Relaxed crystal structures

CrMnIr4 (Pmmn), relaxed in PBEsol:
{"group": "Pmmn", "origin": 2, "cell": {"a": 3.713, "b": 8.018, "c": 5.322}, "sites": [["Cr", "2a", 0.25, 0.25, 0.1278], ["Mn", "2a", 0.25, 0.25, 0.625], ["Ir", "4e", 0.25, 0.586, 0.1259], ["Ir", "4e", 0.25, 0.5889, 0.627]]}

VCrPt4 (Pmmn), relaxed in PBEsol:
{"group": "Pmmn", "origin": 2, "cell": {"a": 3.768, "b": 8.26, "c": 5.429}, "sites": [["Cr", "2a", 0.25, 0.25, 0.1267], ["V", "2a", 0.25, 0.25, 0.6242], ["Pt", "4e", 0.25, 0.5894, 0.1255], ["Pt", "4e", 0.25, 0.5887, 0.6242]]}

TiCrPt4 (Pmmm), relaxed in PBEsol:
{"group": "Pmmm", "cell": {"a": 2.747, "b": 8.365, "c": 3.782}, "sites": [["Cr", "1a", 0, 0, 0], ["Ti", "1h", 0.5, 0.5, 0.5], ["Pt", "2m", 0, 0.3358, 0], ["Pt", "2p", 0.5, 0.8402, 0.5]]}

CrRuPt4 (Pmmm), relaxed in PBEsol:
{"group": "Pmmm", "cell": {"a": 2.727, "b": 8.178, "c": 3.83}, "sites": [["Cr", "1a", 0, 0, 0], ["Ru", "1h", 0.5, 0.5, 0.5], ["Pt", "2m", 0, 0.3349, 0], ["Pt", "2p", 0.5, 0.8393, 0.5]]}
